Relaxed crystal structures

Cs2As3 (Fmmm), relaxed in r2SCAN:
{"group": "Fmmm", "cell": {"a": 9.751, "b": 15.796, "c": 10.526}, "sites": [["Cs", "8f", 0.25, 0.25, 0.25], ["Cs", "8i", 0, 0, 0.2729], ["As", "8h", 0, 0.1519, 0], ["As", "16o", 0.2114, 0.0755, 0]]}

CsAs (C2221), relaxed in r2SCAN:
{"group": "C222_1", "cell": {"a": 11.554, "b": 7.627, "c": 7.26}, "sites": [["Cs", "4a", 0.3752, 0, 0], ["Cs", "4a", 0.7696, 0, 0], ["As", "8c", 0.0669, 0.1239, 0.1125]]}

Cs2SbAs2 (Fmmm), relaxed in r2SCAN:
{"group": "Fmmm", "cell": {"a": 10.114, "b": 16.036, "c": 10.765}, "sites": [["Cs", "8f", 0.25, 0.25, 0.25], ["Cs", "8i", 0, 0, 0.2731], ["Sb", "8h", 0, 0.1571, 0], ["As", "16o", 0.2192, 0.0742, 0]]}

CdZnAs4 (F222), relaxed in r2SCAN:
{"group": "F222", "cell": {"a": 11.384, "b": 10.84, "c": 4.546}, "sites": [["Cd", "4a", 0, 0, 0], ["Zn", "4c", 0.25, 0.25, 0.25], ["As", "16k", 0.1573, 0.1014, 0.6142]]}
